Relaxed point defects in Lu2Si2O7 (C2/m)

Each is one defect in a periodic cell, named by the atoms that it adds and removes. Nearby atoms may have rearranged, and its site needn't be the most stable one. Unless it was free, the lattice is the bulk crystal's, which may come from another functional.

O in place of one Si atom (Lu12O43Si11, charge -3, atomic moments summing to 0.9 μB), loosely relaxed in r2SCAN:
66
Lattice="1.9682 0 -9.2475 0.9841 -8.8304 -4.6237 -10.1368 -4.4152 0.0133" pbc="T T T"
O -2.429 -10.092 -12.834
O -5.481 -11.417 -12.616
O 0.245 -8.837 -12.507
Si -2.735 -8.756 -11.945
O -4.326 -8.624 -11.637
Si -5.875 -8.743 -11.149
O -7.756 -12.381 -10.978
Si 0.904 -8.581 -11.025
O 1.42 -4.401 -10.569
O -2.029 -8.809 -10.498
O -6.243 -7.394 -10.318
O 0.142 -7.325 -10.28
O -2.837 -5.73 -10.272
O -6.103 -10.016 -10.187
Lu 1.948 -6.258 -9.467
Lu -4.802 -11.602 -9.41
Lu -4.89 -6.031 -9.235
Lu 1.942 -2.774 -9.182
Lu -1.401 -1.688 -9.168
Lu -1.575 -7.054 -9.094
O -6.998 -5.28 -8.776
O -6.788 -11.902 -8.274
O -3.417 -10.218 -8.223
O -3.606 -7.558 -8.205
O -0.077 -5.764 -8.183
O -0.074 -3.097 -8.142
O -7.671 -8.94 -7.969
O -4.183 -4.406 -8.044
O -0.947 -8.79 -7.865
O -6.666 -6.274 -7.795
Si -3.774 -8.914 -7.31
Si -0.435 -4.459 -7.263
O -2.004 -4.469 -6.897
O -5.313 -9.057 -6.81
Si -6.923 -8.958 -6.541
Si -0.063 -8.88 -6.508
Si -3.753 -4.44 -6.457
O -5.557 -4.481 -5.964
O -2.908 -8.852 -5.927
O 0.43 -4.447 -5.882
O -7.283 -10.296 -5.699
O -7.149 -7.634 -5.6
O -0.293 -7.571 -5.568
O -3.641 -5.881 -5.639
O -3.652 -2.999 -5.639
O -0.307 -1.162 -5.556
Lu -5.722 -6.124 -4.701
Lu 0.989 -2.72 -4.67
Lu -5.77 -11.517 -4.611
Lu -2.318 -7.157 -4.601
Lu -2.383 -1.635 -4.616
Lu -9.085 -10.624 -4.424
O -7.725 -5.742 -3.678
O -4.301 -7.447 -3.576
O -1.023 -5.731 -3.593
O -1.015 -3.047 -3.618
O -8.696 -8.783 -3.279
O -5.289 -4.405 -3.305
Si -8.046 -4.411 -2.78
Si -1.334 -4.386 -2.738
O -2.909 -4.391 -2.36
O 0.5 -0.098 -2.398
Si -4.477 -4.393 -1.91
O -7.238 -4.354 -1.382
O -4.679 -3.055 -1.007
O -1.41 -1.405 -1.043

O in place of one Si atom (Lu12O43Si11, charge -5, atomic moments summing to 0.9 μB), loosely relaxed in r2SCAN:
66
Lattice="1.9682 0 -9.2475 0.9841 -8.8304 -4.6237 -10.1368 -4.4152 0.0133" pbc="T T T"
O -2.423 -10.069 -12.891
O -5.413 -11.263 -12.817
O 0.237 -8.755 -12.534
Si -2.76 -8.735 -12.012
O -4.343 -8.666 -11.691
Si -5.875 -8.743 -11.165
Si 0.922 -8.515 -11.058
O -7.745 -12.288 -11.036
O -1.996 -8.755 -10.592
O 1.381 -4.433 -10.607
O -6.206 -7.413 -10.308
O 0.176 -7.279 -10.269
O -2.841 -5.737 -10.29
O -6.094 -10.048 -10.226
Lu 1.968 -6.216 -9.45
Lu -4.785 -11.532 -9.243
Lu 1.944 -2.744 -9.177
Lu -1.41 -1.636 -9.196
Lu -1.604 -7.005 -9.133
Lu -5.102 -6.069 -8.901
O -3.431 -10.061 -8.252
O -3.484 -7.556 -8.28
O -7.05 -5.761 -8.313
O -6.852 -11.944 -8.24
O -0.146 -5.673 -8.17
O -4.243 -4.249 -8.085
O -0.061 -3.017 -8.143
O -7.542 -8.914 -7.979
O -0.904 -8.734 -7.892
Si -0.505 -4.351 -7.281
Si -4.015 -8.795 -7.246
O -2.072 -4.216 -6.966
O -5.372 -7.663 -6.908
O -5.286 -9.896 -6.658
Si -6.692 -8.863 -6.564
Si -0.068 -8.873 -6.524
Si -3.809 -4.262 -6.499
O -5.588 -4.334 -5.984
O -2.991 -8.779 -5.927
O 0.3 -4.39 -5.871
O -7.409 -10.191 -5.689
O -3.6 -5.701 -5.676
O -0.303 -7.553 -5.599
O -3.71 -2.862 -5.624
O -0.292 -1.094 -5.587
O -7.299 -7.667 -5.53
Lu -5.753 -6.161 -4.96
Lu -5.697 -11.435 -4.913
Lu -2.392 -7.105 -4.659
Lu 0.95 -2.683 -4.663
Lu -2.434 -1.534 -4.611
Lu -9.162 -10.529 -4.518
O -4.371 -7.419 -3.665
O -7.71 -5.752 -3.724
O -1.053 -5.698 -3.671
O -1.077 -3.006 -3.62
O -8.765 -8.755 -3.255
O -5.336 -4.41 -3.303
Si -8.049 -4.479 -2.763
Si -1.357 -4.378 -2.777
O -2.934 -4.461 -2.454
O 0.492 -0.196 -2.391
Si -4.478 -4.447 -1.939
O -7.305 -4.439 -1.332
O -1.457 -1.382 -1.066
O -4.581 -3.098 -1.025

Lu in place of one O atom (Lu13O41Si12, charge +1), loosely relaxed in r2SCAN:
66
Lattice="1.9682 0 -9.2475 0.9841 -8.8304 -4.6237 -10.1368 -4.4152 0.0133" pbc="T T T"
O -2.498 -10.146 -12.824
O 0.062 -8.783 -12.508
Si -2.711 -8.742 -11.978
Lu -4.413 -11.193 -11.674
O -4.315 -8.884 -11.561
Si 0.794 -8.895 -11.066
Si -5.915 -8.703 -11.134
O 1.509 -4.354 -10.596
O -1.965 -8.776 -10.544
O -6.126 -10.12 -10.306
O -6.141 -7.38 -10.251
O 0.56 -7.528 -10.219
O -2.836 -5.762 -10.203
Lu 1.925 -6.088 -9.325
Lu 1.963 -2.63 -9.271
Lu -1.452 -7.111 -9.189
Lu -4.831 -5.955 -9.164
Lu -1.389 -1.691 -9.147
Lu -4.907 -11.48 -8.856
O 0.028 -5.75 -8.265
O -6.972 -11.929 -8.207
O -3.417 -10.109 -8.176
O -6.836 -5.645 -8.2
O 0.011 -3.067 -8.186
O -3.537 -7.445 -8.144
O -7.595 -8.766 -8.049
O -0.976 -8.795 -7.892
O -4.275 -4.214 -7.917
Si -0.28 -4.437 -7.354
Si -3.73 -8.793 -7.261
Si -7.33 -4.319 -7.323
O -1.864 -4.543 -7.005
O -5.299 -9.059 -6.792
O 1.388 -0.401 -6.661
Si -6.922 -8.795 -6.592
Si -3.399 -4.436 -6.553
Si -0.154 -8.85 -6.502
O -2.923 -8.795 -5.86
O 0.487 -4.44 -5.934
O -6.321 -4.208 -5.945
O -7.337 -10.166 -5.83
O -7.153 -7.466 -5.702
O -3.787 -5.752 -5.688
O -3.695 -3.087 -5.662
O -0.374 -7.497 -5.629
O -0.605 -1.4 -5.613
Lu -5.611 -11.291 -5.327
Lu -5.801 -6.037 -4.715
Lu 0.938 -2.693 -4.708
Lu -9.092 -10.591 -4.595
Lu -2.379 -7.078 -4.579
Lu -2.451 -1.689 -4.545
O -7.78 -5.761 -3.655
O -4.439 -7.421 -3.622
O -0.882 -5.795 -3.603
O -1.078 -3.112 -3.621
O -8.629 -8.772 -3.32
O -5.213 -4.464 -3.284
Si -8.174 -4.481 -2.737
Si -1.265 -4.466 -2.748
O -2.822 -4.757 -2.363
O 0.424 -0.216 -2.289
Si -4.354 -4.523 -1.904
O -7.309 -4.38 -1.364
O -4.478 -3.127 -1.076
O -1.484 -1.343 -0.994

Lu in place of one O atom (Lu13O41Si12, charge +3), loosely relaxed in r2SCAN:
66
Lattice="1.9682 0 -9.2475 0.9841 -8.8304 -4.6237 -10.1368 -4.4152 0.0133" pbc="T T T"
O -2.641 -10.143 -12.893
O -0.037 -8.769 -12.513
Si -2.723 -8.704 -12.027
Lu -4.449 -11.06 -11.762
O -4.333 -8.793 -11.613
Si 0.787 -8.844 -11.107
Si -5.925 -8.694 -11.123
O -1.98 -8.81 -10.595
O 1.564 -4.418 -10.554
O -5.981 -10.157 -10.315
O 0.529 -7.526 -10.187
O -6.162 -7.391 -10.223
O -2.828 -5.735 -10.145
Lu -1.471 -7.164 -9.192
Lu -8.147 -7.106 -9.167
Lu 1.884 -6.123 -9.236
Lu -1.32 -1.676 -9.162
Lu -4.829 -6.019 -9.135
Lu -4.88 -11.524 -8.856
O -3.355 -10.196 -8.19
O -0.075 -5.739 -8.23
O 0.047 -3.062 -8.183
O -3.604 -7.542 -8.138
O -6.793 -5.674 -8.135
O -6.85 -11.839 -8.038
O -4.324 -4.042 -8.025
O -7.593 -8.886 -7.908
O -0.991 -8.866 -7.905
Si -7.256 -4.269 -7.401
Si -3.724 -8.905 -7.269
Si -0.328 -4.399 -7.339
O -1.916 -4.256 -6.967
O 1.378 -0.13 -6.862
O -5.282 -9.374 -6.786
Si -3.48 -4.303 -6.612
Si -6.875 -8.928 -6.464
Si -0.157 -8.87 -6.517
O -6.321 -4.086 -5.982
O -2.94 -8.832 -5.86
O 0.475 -4.459 -5.934
O -3.826 -5.662 -5.805
O -7.072 -7.544 -5.652
O -0.453 -7.513 -5.666
O -3.907 -2.963 -5.714
O -0.5 -1.383 -5.649
O -7.231 -10.211 -5.486
Lu -5.457 -11.426 -5.357
Lu -5.809 -6.018 -4.765
Lu 0.908 -6.18 -4.657
Lu 0.953 -2.727 -4.667
Lu -2.429 -7.063 -4.635
Lu -2.395 -1.717 -4.598
O -4.451 -7.386 -3.675
O -7.795 -5.691 -3.718
O -0.919 -5.831 -3.591
O -1.057 -3.143 -3.605
O -8.663 -8.829 -3.289
O -5.208 -4.484 -3.27
Si -8.163 -4.468 -2.716
Si -1.232 -4.495 -2.711
O -2.786 -4.785 -2.322
O 0.424 -0.093 -2.323
Si -4.313 -4.561 -1.908
O -7.3 -4.451 -1.338
O -4.441 -3.092 -1.176
O -1.403 -1.356 -0.967

Lu in place of one O atom (Lu13O41Si12, charge +5), loosely relaxed in r2SCAN:
66
Lattice="1.9682 0 -9.2475 0.9841 -8.8304 -4.6237 -10.1368 -4.4152 0.0133" pbc="T T T"
Lu 2.289 -8.808 -13.036
O -5.984 -11.956 -12.858
O -2.387 -10.206 -12.886
O 0.219 -8.844 -12.503
Si -2.732 -8.877 -12.012
O -4.205 -8.925 -11.387
Si -5.832 -8.93 -11.146
Si -0.017 -8.844 -10.884
O -1.687 -8.847 -10.668
O 1.463 -4.6 -10.546
O -6.206 -10.253 -10.287
O -6.142 -7.577 -10.279
O -2.828 -5.8 -10.294
O 0.477 -7.484 -10.207
Lu -8.108 -7.36 -9.355
Lu -4.763 -6.242 -9.409
Lu -1.464 -1.773 -9.324
Lu -4.804 -11.506 -9.185
Lu -8.156 -10.638 -9.148
Lu -1.441 -6.953 -9.067
O 0.019 -2.997 -8.288
O -3.432 -10.133 -8.157
O -3.403 -7.44 -8.186
O -6.952 -5.667 -8.222
O -6.693 -11.879 -8.113
O 0.003 -5.713 -8.103
O -7.616 -8.862 -7.939
O -0.973 -8.814 -7.917
O -4.617 -4.364 -7.844
Si -6.248 -4.384 -7.467
Si -0.383 -4.297 -7.383
Si -3.691 -8.775 -7.286
O -2.044 -4.328 -7.283
O 1.48 -8.834 -7.137
O -5.238 -8.706 -6.802
Si -0.036 -8.82 -6.627
Si -6.835 -8.733 -6.531
Si -3.477 -4.348 -6.536
O -2.811 -8.803 -5.906
O -6.399 -4.396 -5.896
O 0.272 -4.23 -5.912
O -7.137 -10.088 -5.659
O -7.255 -7.42 -5.675
O -3.773 -5.702 -5.704
O -3.783 -3.03 -5.663
O -0.528 -1.369 -5.567
O -0.227 -7.586 -5.518
Lu -5.725 -11.446 -4.868
Lu -9.109 -10.275 -4.764
Lu -2.489 -7.048 -4.646
Lu -5.813 -6.146 -4.622
Lu 0.964 -2.62 -4.536
Lu -2.454 -1.851 -4.405
O -4.385 -7.527 -3.61
O -0.942 -5.853 -3.637
O -7.695 -5.775 -3.537
O -1.001 -3.125 -3.458
O -8.552 -8.808 -3.325
O -5.268 -4.448 -3.343
Si -1.291 -4.551 -2.705
Si -8.021 -4.425 -2.707
O -2.878 -4.578 -2.355
Si -4.445 -4.493 -1.966
O -7.345 -4.438 -1.23
O -4.743 -3.135 -1.085
O -1.211 -1.227 -0.892

Lu in place of one O atom (Lu13O41Si12, charge -1), relaxed in r2SCAN:
66
Lattice="1.9682 0 -9.2475 0.9841 -8.8304 -4.6237 -10.1368 -4.4152 0.0133" pbc="T T T"
O -2.502 -10.151 -12.832
O 0.107 -8.754 -12.55
Si -2.742 -8.742 -11.987
Lu -4.509 -11.218 -11.689
O -4.307 -8.839 -11.543
Si -5.998 -8.93 -11.258
Si 0.814 -8.88 -11.102
O -1.945 -8.745 -10.571
O 1.509 -4.388 -10.617
O -6.17 -7.49 -10.314
O 0.614 -7.524 -10.236
O -2.837 -5.785 -10.178
O -6.002 -9.999 -9.86
Lu -8.126 -10.496 -9.312
Lu -8.133 -7.075 -9.344
Lu -1.409 -7.11 -9.198
Lu -4.875 -6.091 -9.22
Lu -1.402 -1.689 -9.15
Lu -4.904 -11.483 -8.799
O 0.061 -5.756 -8.278
O -3.497 -7.47 -8.152
O -6.815 -5.76 -8.168
O -0.021 -3.079 -8.231
O -6.987 -11.94 -8.133
O -3.381 -10.14 -8.116
O -7.674 -8.727 -8.011
O -0.95 -8.777 -7.883
O -4.309 -4.262 -7.948
Si -7.317 -4.373 -7.363
Si -0.269 -4.443 -7.371
Si -3.733 -8.801 -7.26
O -1.872 -4.589 -7.064
O -5.304 -9.017 -6.807
O 1.398 -0.485 -6.656
Si -6.929 -8.778 -6.596
Si -3.411 -4.436 -6.601
Si -0.135 -8.83 -6.479
O -2.924 -8.793 -5.862
O 0.472 -4.384 -5.95
O -6.338 -4.23 -5.942
O -7.337 -10.138 -5.815
O -7.123 -7.446 -5.706
O -3.775 -5.747 -5.705
O -3.686 -3.096 -5.688
O -0.668 -1.367 -5.673
O -0.317 -7.476 -5.613
Lu -5.671 -11.332 -5.301
Lu 0.959 -2.586 -4.836
Lu -5.779 -6.039 -4.712
Lu -2.332 -7.066 -4.628
Lu -2.484 -1.667 -4.577
Lu -8.992 -10.454 -4.375
O -7.746 -5.721 -3.702
O -4.405 -7.435 -3.648
O -0.928 -5.737 -3.643
O -1.179 -3.061 -3.613
O -8.764 -8.427 -3.378
O -5.194 -4.509 -3.253
Si -1.288 -4.428 -2.761
Si -8.174 -4.517 -2.722
O -2.819 -4.757 -2.289
O 0.425 -0.3 -2.288
Si -4.36 -4.539 -1.866
O -7.316 -4.44 -1.345
O -4.51 -3.145 -1.04
O -1.489 -1.325 -0.977

Lu in place of one O atom (Lu13O41Si12, charge -3), loosely relaxed in r2SCAN:
66
Lattice="1.9682 0 -9.2475 0.9841 -8.8304 -4.6237 -10.1368 -4.4152 0.0133" pbc="T T T"
O -2.553 -10.092 -12.815
O 0.085 -8.781 -12.51
Si -2.773 -8.701 -11.958
O -4.376 -8.828 -11.59
Lu -4.429 -11.272 -11.462
Si -5.976 -8.661 -11.15
Si 1.151 -8.687 -11.189
O 1.548 -4.259 -10.585
O -2.074 -8.76 -10.505
O 0.299 -7.355 -10.383
O -6.185 -7.333 -10.265
O -6.101 -10.033 -10.244
O -2.715 -5.701 -10.14
Lu 1.928 -6.189 -9.575
Lu -4.814 -6.011 -9.185
Lu -1.412 -7.101 -9.125
Lu -1.429 -1.659 -9.074
Lu -8.2 -6.902 -9.016
Lu -5.01 -11.416 -8.621
O 0.204 -5.868 -8.264
O -7.119 -11.927 -8.177
O -3.605 -7.541 -8.154
O -0.162 -3.21 -8.235
O -3.279 -10.199 -8.13
O -6.578 -5.658 -8.137
O -7.63 -8.777 -8.008
Si -7.679 -4.279 -7.871
O -4.226 -4.226 -7.941
O -1.021 -8.791 -7.835
Si -0.259 -4.592 -7.393
Si -3.719 -8.888 -7.268
O -1.845 -4.977 -7.19
O 1.405 -1.139 -7.099
O -5.314 -9.299 -6.938
Si -6.904 -8.898 -6.584
Si -3.296 -4.512 -6.631
Si -0.196 -8.837 -6.426
O 0.424 -4.454 -5.947
O -3.033 -8.792 -5.814
O -3.276 -3.098 -5.849
O -7.37 -10.204 -5.732
O -6.985 -7.572 -5.662
O -0.535 -7.407 -5.723
O -3.762 -5.74 -5.673
O -6.122 -4.046 -5.575
O -0.413 -1.071 -5.49
Lu -5.725 -11.408 -5.137
Lu 1.004 -2.63 -4.904
Lu -5.801 -5.898 -4.743
Lu -2.319 -1.609 -4.623
Lu -2.396 -7.081 -4.524
Lu -9.147 -10.723 -4.442
O -7.81 -5.753 -3.674
O -0.953 -2.994 -3.669
O -4.448 -7.369 -3.57
O -0.998 -5.66 -3.617
O -8.686 -8.734 -3.335
O -5.196 -4.449 -3.168
Si -8.256 -4.498 -2.739
Si -1.216 -4.3 -2.746
O -2.788 -4.389 -2.314
O 0.348 -0.252 -2.302
Si -4.318 -4.424 -1.822
O -7.367 -4.45 -1.377
O -4.587 -3.07 -0.967
O -1.579 -1.364 -0.987

Lu in place of one O atom (Lu13O41Si12, charge +2, atomic moments summing to 0.7 μB), loosely relaxed in r2SCAN:
66
Lattice="1.9682 0 -9.2475 0.9841 -8.8304 -4.6237 -10.1368 -4.4152 0.0133" pbc="T T T"
O -2.542 -10.146 -12.846
O 0.003 -8.78 -12.507
Si -2.709 -8.729 -11.991
Lu -4.403 -11.149 -11.719
O -4.318 -8.861 -11.58
Si 0.79 -8.859 -11.087
Si -5.917 -8.714 -11.129
O -1.967 -8.792 -10.557
O 1.532 -4.385 -10.581
O -6.075 -10.15 -10.31
O 0.535 -7.518 -10.203
O -6.147 -7.394 -10.245
O -2.827 -5.747 -10.174
Lu 1.911 -6.102 -9.289
Lu -8.162 -7.074 -9.226
Lu -1.46 -7.133 -9.184
Lu -4.826 -5.987 -9.156
Lu -1.366 -1.688 -9.157
Lu -4.889 -11.516 -8.879
O -3.388 -10.16 -8.19
O -6.815 -5.666 -8.173
O -0.015 -5.744 -8.244
O 0.028 -3.061 -8.19
O -6.896 -11.875 -8.122
O -3.581 -7.498 -8.14
O -7.595 -8.814 -7.999
O -4.287 -4.155 -7.956
O -0.989 -8.827 -7.894
Si -7.275 -4.294 -7.369
Si -3.733 -8.859 -7.269
Si -0.296 -4.415 -7.349
O -1.882 -4.408 -6.976
O -5.298 -9.244 -6.795
O 1.387 -0.22 -6.771
Si -3.43 -4.387 -6.569
Si -6.907 -8.856 -6.548
Si -0.156 -8.857 -6.509
O -6.312 -4.158 -5.959
O -2.938 -8.818 -5.864
O 0.486 -4.436 -5.935
O -7.322 -10.183 -5.698
O -7.106 -7.5 -5.689
O -3.8 -5.721 -5.729
O -3.794 -3.047 -5.666
O -0.415 -7.504 -5.643
O -0.535 -1.383 -5.625
Lu -5.558 -11.339 -5.322
Lu -5.801 -6.035 -4.729
Lu 0.953 -2.708 -4.678
Lu -2.407 -7.082 -4.605
Lu 0.96 -6.161 -4.639
Lu -2.414 -1.701 -4.57
O -7.784 -5.721 -3.683
O -4.447 -7.408 -3.636
O -0.914 -5.806 -3.599
O -1.058 -3.122 -3.615
O -8.637 -8.804 -3.309
O -5.227 -4.471 -3.27
Si -8.163 -4.467 -2.724
Si -1.258 -4.471 -2.732
O -2.817 -4.737 -2.348
O 0.424 -0.148 -2.312
Si -4.347 -4.528 -1.901
O -7.307 -4.408 -1.344
O -4.487 -3.1 -1.119
O -1.447 -1.347 -0.982

Lu in place of one O atom (Lu13O41Si12, charge +4, atomic moments summing to 0.5 μB), loosely relaxed in r2SCAN:
66
Lattice="1.9682 0 -9.2475 0.9841 -8.8304 -4.6237 -10.1368 -4.4152 0.0133" pbc="T T T"
O -5.955 -11.961 -12.851
O -2.414 -10.202 -12.877
Lu 2.287 -8.833 -12.927
O 0.113 -8.846 -12.595
Si -2.677 -8.867 -11.975
O -4.164 -8.887 -11.344
Si -5.798 -8.915 -11.149
Si 0.192 -8.838 -10.933
O -1.61 -8.845 -10.674
O 1.466 -4.578 -10.565
O -6.182 -10.239 -10.292
O -6.144 -7.566 -10.286
O -2.814 -5.781 -10.284
O 0.421 -7.421 -10.194
Lu -8.114 -7.347 -9.36
Lu -4.757 -6.235 -9.42
Lu -1.471 -1.763 -9.318
Lu -4.8 -11.516 -9.19
Lu -8.16 -10.638 -9.196
Lu -1.444 -7.001 -9.09
O 0.008 -3.016 -8.29
O -3.446 -10.132 -8.184
O -3.435 -7.453 -8.2
O -6.906 -5.686 -8.221
O -6.713 -11.887 -8.135
O -0.002 -5.73 -8.119
O -7.629 -8.867 -7.954
O -0.973 -8.814 -7.875
O -4.592 -4.366 -7.852
Si -6.225 -4.395 -7.466
Si -0.38 -4.322 -7.39
Si -3.714 -8.789 -7.302
O -2.036 -4.35 -7.261
O 1.472 -8.827 -7.075
O -5.26 -8.751 -6.811
Si -0.052 -8.822 -6.571
Si -6.856 -8.754 -6.542
Si -3.473 -4.362 -6.527
O -2.842 -8.812 -5.925
O -6.34 -4.408 -5.893
O 0.292 -4.26 -5.923
O -7.171 -10.106 -5.672
O -7.246 -7.433 -5.684
O -3.784 -5.719 -5.708
O -3.775 -3.043 -5.655
O -0.27 -7.581 -5.484
O -0.571 -1.412 -5.548
Lu -5.741 -11.431 -4.846
Lu -2.483 -7.071 -4.651
Lu 1.006 -5.889 -4.749
Lu -5.81 -6.159 -4.611
Lu 0.964 -2.621 -4.572
Lu -2.447 -1.808 -4.439
O -4.391 -7.519 -3.606
O -0.979 -5.811 -3.646
O -7.714 -5.772 -3.538
O -0.987 -3.097 -3.472
O -8.511 -8.809 -3.335
O -5.276 -4.454 -3.336
Si -1.306 -4.509 -2.715
Si -8.039 -4.421 -2.704
O -2.885 -4.489 -2.344
Si -4.454 -4.469 -1.956
O -7.328 -4.426 -1.242
O -4.778 -3.115 -1.084
O -1.248 -1.248 -0.873

Lu in place of one O atom (Lu13O41Si12, charge -2, atomic moments summing to 0.6 μB), loosely relaxed in r2SCAN:
66
Lattice="1.9682 0 -9.2475 0.9841 -8.8304 -4.6237 -10.1368 -4.4152 0.0133" pbc="T T T"
O -2.554 -10.083 -12.811
O 0.08 -8.76 -12.509
Si -2.765 -8.682 -11.963
O -4.366 -8.809 -11.581
Lu -4.37 -11.231 -11.388
Si -5.968 -8.662 -11.157
Si 1.129 -8.691 -11.178
O 1.547 -4.278 -10.583
O -2.063 -8.756 -10.511
O 0.307 -7.363 -10.376
O -6.099 -10.063 -10.288
O -6.19 -7.35 -10.254
O -2.731 -5.685 -10.145
Lu 1.928 -6.204 -9.564
Lu -4.82 -6.013 -9.195
Lu -1.421 -7.094 -9.134
Lu -1.418 -1.653 -9.074
Lu -8.206 -6.977 -9.027
Lu -5.015 -11.404 -8.591
O 0.208 -5.893 -8.254
O -0.179 -3.241 -8.254
O -7.109 -11.914 -8.153
O -3.62 -7.54 -8.153
O -6.632 -5.608 -8.207
O -3.266 -10.2 -8.136
O -7.617 -8.816 -8.009
O -4.235 -4.216 -7.949
O -1.01 -8.784 -7.838
Si -7.705 -4.294 -7.779
Si -0.266 -4.613 -7.396
Si -3.712 -8.892 -7.271
O -1.851 -5.015 -7.195
O 1.356 -1.16 -7.196
O -5.305 -9.346 -6.943
Si -6.889 -8.912 -6.583
Si -3.294 -4.518 -6.647
Si -0.194 -8.837 -6.438
O 0.42 -4.464 -5.95
O -3.259 -3.099 -5.873
O -3.018 -8.789 -5.821
O -7.353 -10.204 -5.708
O -6.977 -7.56 -5.695
O -0.49 -7.43 -5.677
O -3.786 -5.731 -5.686
O -6.169 -4.015 -5.617
O -0.394 -1.084 -5.487
Lu -5.733 -11.42 -5.062
Lu 1 -2.65 -4.884
Lu -5.809 -5.887 -4.751
Lu -2.313 -1.609 -4.626
Lu -2.4 -7.07 -4.537
Lu -9.142 -10.678 -4.447
O -7.817 -5.742 -3.681
O -0.954 -2.995 -3.658
O -4.453 -7.351 -3.582
O -0.998 -5.661 -3.612
O -8.68 -8.723 -3.341
O -5.201 -4.43 -3.188
Si -8.249 -4.494 -2.73
Si -1.228 -4.303 -2.74
O -2.797 -4.38 -2.305
O 0.37 -0.242 -2.246
Si -4.332 -4.409 -1.829
O -7.335 -4.436 -1.384
O -4.619 -3.036 -1
O -1.539 -1.345 -0.953

Lu in place of one O atom (Lu13O41Si12, charge -4, atomic moments summing to 0.6 μB), loosely relaxed in r2SCAN:
66
Lattice="1.9682 0 -9.2475 0.9841 -8.8304 -4.6237 -10.1368 -4.4152 0.0133" pbc="T T T"
O -2.568 -10.089 -12.815
O 0.125 -8.784 -12.498
Si -2.793 -8.71 -11.941
O -4.384 -8.72 -11.594
Lu -4.503 -11.439 -11.509
Si -5.974 -8.668 -11.18
Si 1.166 -8.668 -11.15
O 1.523 -4.257 -10.587
O -2.084 -8.752 -10.491
O 0.229 -7.312 -10.416
O -6.128 -10.033 -10.268
O -6.212 -7.339 -10.288
O -2.715 -5.708 -10.149
Lu 1.921 -6.218 -9.622
Lu -4.81 -6.042 -9.219
Lu -1.413 -7.081 -9.1
Lu -8.202 -6.892 -9.063
Lu -1.438 -1.654 -9.046
Lu -5.007 -11.365 -8.61
O 0.244 -5.881 -8.251
O -7.138 -11.927 -8.189
O -3.582 -7.53 -8.15
O -0.173 -3.218 -8.238
O -6.543 -5.772 -8.107
O -3.266 -10.197 -8.043
O -7.636 -8.735 -8.035
Si -7.605 -4.35 -7.911
O -4.213 -4.299 -7.934
O -1.023 -8.778 -7.826
Si -0.242 -4.602 -7.398
Si -3.706 -8.857 -7.235
O -1.821 -5.047 -7.218
O 1.413 -1.11 -7.076
O -5.315 -9.202 -6.946
Si -6.914 -8.849 -6.615
Si -3.264 -4.563 -6.636
Si -0.192 -8.845 -6.418
O 0.415 -4.43 -5.946
O -3.198 -3.148 -5.877
O -7.387 -10.186 -5.825
O -3.033 -8.766 -5.777
O -0.506 -7.42 -5.694
O -3.741 -5.766 -5.652
O -7.009 -7.555 -5.649
O -6.116 -4.075 -5.504
O -0.444 -1.059 -5.483
Lu -5.744 -11.375 -5.192
Lu 0.983 -2.601 -4.903
Lu -5.79 -5.919 -4.695
Lu -2.374 -1.606 -4.632
Lu -2.365 -7.077 -4.478
Lu -9.083 -10.68 -4.447
O -7.803 -5.757 -3.663
O -0.978 -2.972 -3.668
O -4.418 -7.379 -3.553
O -0.973 -5.642 -3.619
O -8.72 -8.688 -3.35
O -5.207 -4.427 -3.145
Si -1.221 -4.285 -2.754
Si -8.26 -4.493 -2.747
O -2.797 -4.391 -2.332
O 0.34 -0.287 -2.332
Si -4.318 -4.416 -1.811
O -7.387 -4.443 -1.372
O -1.616 -1.377 -1.007
O -4.576 -3.087 -0.92

Lu in place of one Si atom (Lu13O42Si11, charge -1), loosely relaxed in r2SCAN:
66
Lattice="1.9682 0 -9.2475 0.9841 -8.8304 -4.6237 -10.1368 -4.4152 0.0133" pbc="T T T"
O -5.691 -11.473 -12.98
O -2.382 -10.179 -12.832
O 0.014 -8.83 -12.507
Si -2.696 -8.856 -11.937
O -4.293 -8.885 -11.658
Si -5.867 -8.919 -11.255
O 2.33 -8.845 -11.288
Si 0.767 -8.834 -11.07
O 1.5 -4.532 -10.62
O -1.975 -8.848 -10.49
O -6.138 -7.561 -10.415
O -6.153 -10.232 -10.315
O 0.447 -7.469 -10.229
O -2.732 -5.731 -10.193
Lu 1.99 -2.8 -9.385
Lu -4.796 -6.209 -9.323
Lu 1.967 -6.181 -9.281
Lu -1.429 -7.124 -9.175
Lu -1.391 -1.679 -9.222
Lu -4.783 -11.537 -9.124
O -6.666 -6.189 -8.353
O -0.045 -3.107 -8.323
O -6.79 -11.902 -8.173
O -3.401 -7.481 -8.203
O -0.014 -5.771 -8.19
O -3.386 -10.162 -8.141
O -7.68 -8.849 -8.008
O -0.922 -8.833 -7.892
O -4.462 -4.413 -7.881
Lu -6.909 -4.415 -7.384
Si -0.389 -4.395 -7.399
Si -3.701 -8.801 -7.309
O -1.987 -4.427 -7.07
O -5.28 -8.776 -6.972
O 1.471 -8.814 -6.919
Si -6.862 -8.745 -6.616
Si -0.1 -8.825 -6.506
Si -3.542 -4.425 -6.52
O 0.41 -4.296 -5.997
O -2.913 -8.807 -5.9
O -7.142 -10.106 -5.79
O -7.163 -7.435 -5.684
O -0.406 -7.496 -5.625
O -3.737 -5.779 -5.624
O -6.044 -4.426 -5.588
O -3.736 -3.081 -5.611
O -0.55 -1.363 -5.602
Lu 1.002 -6.028 -4.78
Lu -5.775 -11.439 -4.685
Lu 0.976 -2.647 -4.671
Lu -2.389 -7.124 -4.59
Lu -2.429 -1.727 -4.552
Lu -5.765 -6.141 -4.492
O -1.01 -5.727 -3.686
O -0.98 -3.05 -3.557
O -4.339 -7.493 -3.523
O -7.784 -5.757 -3.545
O -8.668 -8.811 -3.396
O -5.272 -4.421 -3.175
Si -1.288 -4.433 -2.757
Si -8.071 -4.411 -2.675
O -2.852 -4.401 -2.316
Si -4.403 -4.405 -1.831
O -7.281 -4.408 -1.263
O -4.703 -3.065 -0.967
O -1.375 -1.326 -0.999
